Relaxed structures from a DFT study of a free-standing (110) film of 6 cation layers cut from tetragonal (P42/nmc) ZrO2; indexed on a 3.6 × 3.6 × 5.2 Å cell, with 2 H2O taken up on each face per 26 Å² cell

They can include metastable forms, forms that only their symmetry keeps from distorting, and reference structures, such as a clean host or a free molecule. Many lattices were held, and may come from another functional. Learned potentials proposed many of the starting structures, and made any amorphous part.

A film (8 H, 28 O and 12 Zr atoms), relaxed in r2SCAN+rVV10:
48
Lattice="5.0837 0 0 0 5.2038 0 0 0 30.8" pbc="T T F"
H 1.22 1.232 6.99
H 1.315 3.834 6.989
H 2.804 2.416 7.717
H 4.814 5.018 7.718
O 0.941 0.871 7.836
O 1.594 3.473 7.835
O 3.471 1.716 7.932
O 4.148 4.318 7.932
Zr 2.577 0.011 9.05
Zr 5.042 2.612 9.05
O 3.897 1.053 10.321
O 1.348 1.547 10.266
O 3.722 3.655 10.322
O 1.188 4.149 10.266
Zr 2.529 2.579 11.592
Zr 0.006 5.181 11.592
O 1.257 1.031 12.854
O 3.792 1.55 12.872
O 1.279 3.633 12.854
O 3.828 4.152 12.873
Zr 5.077 2.595 14.129
Zr 2.542 5.197 14.129
O 3.81 1.03 15.401
O 1.268 1.557 15.4
O 3.81 3.632 15.402
O 1.268 4.159 15.402
Zr 2.544 2.592 16.674
Zr 5.075 5.194 16.674
O 1.278 1.028 17.947
O 3.828 1.546 17.93
O 1.256 3.63 17.948
O 3.791 4.148 17.931
Zr 0.007 2.574 19.211
Zr 2.527 5.176 19.211
O 3.722 1.044 20.481
O 1.188 1.538 20.535
O 3.896 3.646 20.482
O 1.347 4.14 20.536
Zr 5.041 0 21.752
Zr 2.577 2.602 21.752
O 4.148 1.708 22.871
O 3.47 4.31 22.871
O 1.593 0.862 22.968
O 0.941 3.464 22.967
H 4.813 2.408 23.086
H 2.805 5.01 23.086
H 1.312 1.228 23.811
H 1.221 3.83 23.81
